Relaxed structures: Fd-3m ZnAl2O4(100) on Pm-3m SrTiO3(100)

1 cell of ZnAl2O4(100) on 2 of SrTiO3(100), with [01-1] along [011]; the film is strained by −3.2% and −3.2% in the plane and +3.4% along its normal. The learned potential PET-MAD placed the film on the substrate, for up to three pairs of terminations. DFT then relaxed up to 6 Å on each side of the interface, with the rest of the substrate held and the rest of the film rigid, and the same atoms of each slab alone.

The interface (18 Al, 66 O, 10 Sr, 10 Ti and 9 Zn atoms), relaxed in r2SCAN+rVV10:
113
Lattice="3.902 3.902 0 -3.902 3.902 0 0 0 51.84" pbc="T T F"
O 1.948 1.948 6.727
O 1.948 5.85 6.727
Sr -3.898 3.904 6.936
Sr 0.004 3.904 6.936
Ti -1.95 1.952 8.628
Ti 1.952 1.952 8.628
O -0.001 1.949 8.674
O -1.952 3.9 8.672
O 1.95 3.9 8.672
O -0.001 5.851 8.674
O 1.95 1.949 10.639
O 1.95 5.851 10.639
Sr -3.9 3.903 10.681
Sr 0.002 3.903 10.681
Ti -1.951 1.951 12.574
O 0 1.951 12.574
Ti 1.951 1.951 12.574
O -1.951 3.902 12.574
O 1.951 3.902 12.574
O 0 5.853 12.574
Sr 0 0 14.525
O -1.951 1.951 14.525
O 1.951 1.951 14.525
Sr 0 3.902 14.525
Ti -1.951 1.951 16.476
O 0 1.951 16.476
Ti 1.951 1.951 16.476
O -1.951 3.902 16.476
O 1.951 3.902 16.476
O 0 5.853 16.476
Sr 0 0 18.427
O -1.951 1.951 18.427
O 1.951 1.951 18.427
Sr 0 3.902 18.427
O 1.977 3.915 20.235
O 0.003 1.981 20.347
Ti 1.911 1.939 20.361
O 0.011 5.847 20.393
Ti 1.94 5.789 20.388
O -1.964 3.918 20.481
O 1.925 2.249 22.294
Sr -0.033 3.927 22.291
Sr -0.043 7.699 22.257
O 2.018 5.598 22.369
O -2.101 3.974 23.805
Ti -2.058 5.684 24.155
O 0.01 5.725 24.191
Ti -1.766 1.881 24.334
O 0.061 2.371 24.254
O 2.681 4.056 24.828
Al -0.216 6.7 25.775
O -2.353 2.667 25.951
O -1.742 5.746 26.114
Zn -1.373 3.923 26.966
O -0.352 6.965 27.723
Al 1.66 2.807 27.931
O 1.739 4.622 27.922
O -0.224 2.764 28.057
Al -0.412 0.921 28.23
O -2.409 4.875 28.31
Zn 0.699 5.815 28.969
O -0.262 1.073 30.048
O 1.54 2.808 29.958
Al -0.304 2.942 30.127
Al -2.269 4.862 30.153
O -2.186 2.991 30.271
O -0.388 4.795 30.261
Zn 2.567 3.857 31.18
O -0.403 3.002 32.057
O -2.17 4.791 32.057
Al -2.263 2.921 32.214
Al -0.312 4.872 32.215
O 1.548 4.953 32.372
O -0.219 6.743 32.372
Zn 0.663 1.945 33.256
O -2.344 2.829 34.141
O -0.231 4.964 34.141
Al 1.639 4.871 34.298
Al -0.312 6.822 34.298
O -0.392 0.877 34.456
O 1.719 3.013 34.456
Zn -1.289 3.897 35.34
O 1.732 4.791 36.224
O -0.403 6.904 36.224
Al -0.312 0.97 36.382
Al 1.639 2.921 36.382
O -0.22 2.841 36.539
O -2.354 4.953 36.539
Zn 0.663 5.847 37.423
O -0.231 1.062 38.308
O 1.558 2.829 38.309
Al -0.312 2.92 38.465
Al -2.263 4.871 38.466
O -2.183 3.013 38.623
O -0.392 4.779 38.623
Zn 2.565 3.942 39.497
O -0.396 3.002 40.403
O -2.187 4.785 40.394
Al -2.239 2.913 40.547
Al -0.311 4.881 40.546
O -0.194 6.794 40.64
O 1.544 4.986 40.734
Zn 0.526 1.813 41.595
O -0.322 5.024 42.392
Al -0.349 6.906 42.455
O -2.414 2.85 42.694
O 1.734 2.905 42.719
Al 1.487 4.851 42.846
O -0.556 0.854 42.89
Zn -1.299 4.117 43.874
Al 1.173 2.599 44.403
O 0.682 4.223 44.539
O -2.258 5.096 45.126

The strained slab of Fd-3m ZnAl2O4(100) alone (18 Al, 36 O and 9 Zn atoms), relaxed in r2SCAN+rVV10:
63
Lattice="3.902 3.902 0 -3.902 3.902 0 0 0 33.6" pbc="T T F"
O -0.317 5.104 7.012
O -3.276 4.26 7.593
Al 0.115 6.543 7.69
Zn -1.283 4.119 8.251
Al -0.164 0.959 9.294
O 1.887 4.753 9.253
O -0.407 6.814 9.4
O -0.167 2.859 9.457
Al 1.676 3.007 9.682
O -2.255 5.028 9.742
Zn 0.792 5.721 10.525
O -0.215 1.088 11.398
O 1.52 2.891 11.497
Al -0.34 2.917 11.583
Al -2.265 4.886 11.59
O -2.186 3.006 11.731
O -0.391 4.789 11.742
Zn 2.661 3.949 12.634
O -0.408 3.006 13.515
O -2.175 4.794 13.515
Al -2.268 2.924 13.672
Al -0.317 4.876 13.673
O 1.543 4.956 13.83
O -0.225 6.746 13.829
Zn 0.658 1.948 14.714
O -2.349 2.832 15.599
O -0.236 4.967 15.599
Al 1.634 4.875 15.756
Al -0.318 6.825 15.756
O -0.398 0.881 15.914
O 1.714 3.016 15.913
Zn -1.294 3.9 16.798
O 1.727 4.794 17.682
O -0.408 6.908 17.682
Al -0.317 0.974 17.84
Al 1.634 2.924 17.839
O -0.225 2.845 17.997
O -2.359 4.956 17.997
Zn 0.658 5.85 18.881
O -0.236 1.065 19.766
O 1.553 2.832 19.766
Al -0.318 2.924 19.923
Al -2.268 4.875 19.924
O -2.188 3.016 20.081
O -0.398 4.783 20.081
Zn 2.559 3.946 20.955
O -0.401 3.005 21.86
O -2.192 4.788 21.852
Al -2.245 2.916 22.005
Al -0.316 4.884 22.004
O -0.199 6.797 22.098
O 1.539 4.989 22.192
Zn 0.521 1.816 23.053
O -0.327 5.027 23.85
Al -0.354 6.909 23.913
O -2.419 2.853 24.152
O 1.728 2.908 24.177
O -0.561 0.857 24.348
Al 1.482 4.855 24.304
Zn -1.305 4.12 25.332
Al 1.168 2.603 25.861
O 0.677 4.226 25.997
O -2.263 5.099 26.583

The interface (18 Al, 66 O, 10 Sr, 10 Ti and 9 Zn atoms), relaxed in r2SCAN+rVV10:
113
Lattice="3.902 3.902 0 -3.902 3.902 0 0 0 51.84" pbc="T T F"
O 1.948 1.948 6.569
O 1.948 5.85 6.569
Sr -3.898 3.904 6.777
Sr 0.004 3.904 6.777
O -0.001 1.949 8.515
Ti -1.95 1.952 8.469
Ti 1.952 1.952 8.469
O -1.952 3.9 8.514
O 1.95 3.9 8.514
O -0.001 5.851 8.515
O 1.95 1.949 10.48
Sr -3.9 3.903 10.523
Sr 0.002 3.903 10.523
O 1.95 5.851 10.48
Ti -1.951 1.951 12.415
O 0 1.951 12.415
Ti 1.951 1.951 12.415
O -1.951 3.902 12.415
O 1.951 3.902 12.415
O 0 5.853 12.415
Sr 0 0 14.367
O -1.951 1.951 14.367
O 1.951 1.951 14.367
Sr 0 3.902 14.367
Ti -1.951 1.951 16.317
O 0 1.951 16.317
Ti 1.951 1.951 16.317
O -1.951 3.902 16.317
O 1.951 3.902 16.317
O 0 5.853 16.317
Sr 0 0 18.268
O -1.951 1.951 18.268
O 1.951 1.951 18.268
Sr 0 3.902 18.268
O -1.854 3.916 20.219
O 1.843 3.915 20.187
Ti -1.936 5.816 20.216
Ti 1.959 5.809 20.2
O -0.004 5.967 20.185
O -0.005 1.863 20.253
Sr 0.011 3.884 22.197
O -1.891 5.91 22.169
O 1.879 5.85 22.153
Sr 0.01 7.713 22.183
O -1.992 3.953 23.927
O 2.007 3.933 24.025
Ti 2.064 5.723 24.04
O 0.01 2.032 24.059
Ti -2.039 5.729 24.082
O -0.011 5.856 24.241
O -2.132 2.15 25.979
Al 0.036 6.026 25.998
O -1.699 5.818 26.204
Zn -1.175 2.983 27.263
O 0.039 6.325 27.923
Al 2.01 2.277 27.991
O 2.186 4.09 28.111
O 0.167 2.167 28.325
Al 0.028 0.295 28.433
O -1.974 4.3 28.397
Zn 1.094 5.205 29.188
O 1.967 2.205 30.127
O 0.198 0.445 30.232
Al 0.133 2.326 30.314
Al -1.823 4.274 30.311
O -1.75 2.397 30.439
O 0.038 4.186 30.446
Zn 2.993 3.242 31.356
O 0.027 2.397 32.233
O -1.74 4.186 32.233
Al -1.833 2.315 32.391
Al 0.118 4.267 32.391
O 1.978 4.347 32.548
O 0.211 6.138 32.548
Zn 1.093 1.34 33.432
O -1.914 2.223 34.318
O 0.199 4.358 34.317
Al 2.069 4.266 34.475
Al 0.118 6.217 34.474
O 0.038 0.272 34.632
O 2.149 2.407 34.632
Zn -0.859 3.291 35.516
O 2.162 4.186 36.401
O 0.027 6.299 36.401
Al 0.118 0.365 36.558
Al 2.069 2.315 36.558
O 0.211 2.236 36.715
O -1.924 4.347 36.715
Zn 1.093 5.242 37.599
O 0.199 0.456 38.484
O 1.988 2.223 38.485
Al 0.118 2.315 38.642
Al -1.833 4.266 38.642
O -1.753 2.407 38.799
O 0.038 4.174 38.799
Zn 2.995 3.338 39.671
O 0.033 2.398 40.579
O -1.755 4.18 40.571
Al -1.81 2.308 40.722
Al 0.12 4.277 40.721
O 0.235 6.188 40.814
O 1.975 4.381 40.908
Zn 0.958 1.21 41.772
O 0.111 4.418 42.566
Al 0.081 6.3 42.629
O -1.983 2.246 42.867
O 2.165 2.301 42.896
Al 1.92 4.248 43.017
O -0.124 0.249 43.064
Zn -0.869 3.514 44.048
Al 1.607 2 44.583
O 1.114 3.623 44.715
O -1.831 4.49 45.299

The strained slab of Fd-3m ZnAl2O4(100) alone (18 Al, 36 O and 9 Zn atoms), relaxed in r2SCAN+rVV10:
63
Lattice="3.902 3.902 0 -3.902 3.902 0 0 0 33.6" pbc="T T F"
O -2.07 2.311 7.016
O -1.227 5.27 7.598
Al 0.392 5.781 7.692
Zn -1.083 3.273 8.257
Al 2.077 2.155 9.3
O 2.188 4.004 9.258
O 0.125 6.298 9.405
O 0.178 2.157 9.461
Al 0.032 0.313 9.688
O -1.989 4.245 9.748
Zn 1.219 5.101 10.53
O 1.949 2.205 11.403
O 0.148 0.47 11.503
Al 0.121 2.329 11.589
Al -1.846 4.257 11.596
O -1.752 2.383 11.748
O 0.033 4.174 11.736
Zn 2.991 3.23 12.64
O 0.023 2.388 13.521
O -1.744 4.177 13.521
Al -1.837 2.306 13.678
Al 0.114 4.258 13.678
O 1.974 4.338 13.836
O 0.206 6.129 13.835
Zn 1.089 1.331 14.72
O -1.918 2.214 15.605
O 0.195 4.349 15.605
Al 2.065 4.257 15.762
Al 0.113 6.208 15.762
O 0.034 0.263 15.919
O 2.145 2.398 15.919
Zn -0.863 3.282 16.804
O 2.158 4.177 17.688
O 0.023 6.29 17.688
Al 0.114 0.356 17.846
Al 2.065 2.306 17.845
O 0.206 2.227 18.002
O -1.928 4.338 18.003
Zn 1.089 5.233 18.887
O 0.195 0.447 19.772
O 1.984 2.214 19.772
Al 0.113 2.306 19.929
Al -1.837 4.257 19.929
O -1.757 2.398 20.086
O 0.033 4.165 20.087
Zn 2.991 3.329 20.959
O 0.029 2.389 21.867
O -1.759 4.171 21.859
Al -1.814 2.299 22.01
Al 0.116 4.267 22.009
O 0.231 6.179 22.102
O 1.971 4.372 22.195
Zn 0.954 1.201 23.059
O 0.106 4.409 23.854
Al 0.077 6.291 23.916
O -1.988 2.237 24.155
O 2.161 2.292 24.183
Al 1.916 4.239 24.305
O -0.128 0.24 24.351
Zn -0.873 3.504 25.335
Al 1.603 1.991 25.87
O 1.11 3.613 26.002
O -1.835 4.481 26.587

The interface (18 Al, 66 O, 10 Sr, 10 Ti and 9 Zn atoms), relaxed in r2SCAN+rVV10:
113
Lattice="3.902 3.902 0 -3.902 3.902 0 0 0 51.84" pbc="T T F"
O 0.046 1.979 6.591
O -1.913 3.936 6.585
O 1.989 3.936 6.585
O 0.046 5.881 6.591
Ti 1.89 1.905 6.679
Ti 1.89 5.807 6.679
Sr -0.035 3.886 8.419
Sr 3.867 3.886 8.419
O -1.932 1.957 8.519
O -1.932 5.859 8.519
Ti 1.908 1.948 10.487
O 0.022 1.952 10.47
O -1.923 3.902 10.47
O 1.979 3.902 10.47
Ti 1.908 5.85 10.487
O 0.022 5.854 10.47
Sr 0 0 12.409
O -1.951 1.951 12.409
O 1.951 1.951 12.409
Sr 0 3.902 12.409
Ti -1.951 1.951 14.36
O 0 1.951 14.36
Ti 1.951 1.951 14.36
O -1.951 3.902 14.36
O 1.951 3.902 14.36
O 0 5.853 14.36
Sr 0 0 16.311
O -1.951 1.951 16.311
O 1.951 1.951 16.311
Sr 0 3.902 16.311
Ti -1.951 1.951 18.262
O 0 1.951 18.262
Ti 1.951 1.951 18.262
O -1.951 3.902 18.262
O 1.951 3.902 18.262
O 0 5.853 18.262
Sr -0.001 3.905 20.173
O -1.897 5.858 20.222
O 1.907 5.864 20.189
Sr -0.006 7.79 20.194
O 0.014 2.028 22.037
Ti -1.979 5.812 22.116
O -2.04 3.934 22.18
O 2.015 3.89 22.188
O -0.025 5.774 22.246
Ti 1.96 5.823 22.247
Sr 0.041 3.829 23.933
O -1.796 2.03 24.052
Sr -0.058 7.685 24.051
O 1.753 2.031 24.261
O -0.167 5.418 25.806
Al -1.899 5.42 25.952
O 0.423 0.845 26.275
Zn 0.854 6.009 27.203
O -1.788 5.495 27.939
Al 0.191 1.355 28.02
O 0.336 3.215 28.029
O 2.213 5.194 28.287
Al 2.08 3.336 28.449
O 0.08 7.3 28.442
Zn -0.744 4.324 29.151
O 0.115 1.346 30.108
O 2.233 3.495 30.243
Al 2.176 5.371 30.302
Al 0.224 7.301 30.309
O -1.808 3.325 30.436
O 0.295 5.422 30.439
Zn 1.136 2.374 31.354
O 2.08 5.438 32.226
O 0.313 7.227 32.226
Al -1.73 3.406 32.384
Al 0.221 5.356 32.383
O 0.13 3.486 32.541
O -1.638 5.277 32.541
Zn 3.147 4.381 33.425
O -1.65 3.497 34.31
O 0.14 5.264 34.31
Al 0.221 3.405 34.468
Al -1.731 5.356 34.467
O 0.301 1.546 34.624
O 2.091 3.313 34.625
Zn 1.195 6.332 35.509
O 0.313 3.325 36.393
O -1.822 5.438 36.394
Al 0.221 1.454 36.55
Al 2.172 3.406 36.551
O 2.264 5.277 36.708
O 0.13 7.388 36.708
Zn -0.755 4.381 37.592
O 0.14 1.362 38.477
O 2.252 3.497 38.477
Al 2.171 5.356 38.634
Al 0.221 7.307 38.635
O -1.811 3.313 38.792
O 0.301 5.448 38.792
Zn 1.146 2.477 39.664
O 2.086 5.439 40.572
O 0.299 7.221 40.564
Al -1.729 3.416 40.714
Al 0.243 5.349 40.715
O -1.613 5.327 40.807
O 0.127 3.52 40.901
Zn 3.012 4.251 41.765
O -1.738 3.558 42.559
Al -1.768 5.439 42.622
O 0.317 1.44 42.889
O 0.07 5.287 42.86
Al 0.072 3.387 43.01
O 1.93 3.29 43.056
Zn 1.184 6.555 44.041
Al -0.242 1.139 44.575
O -0.734 2.762 44.708
O 0.222 7.532 45.292
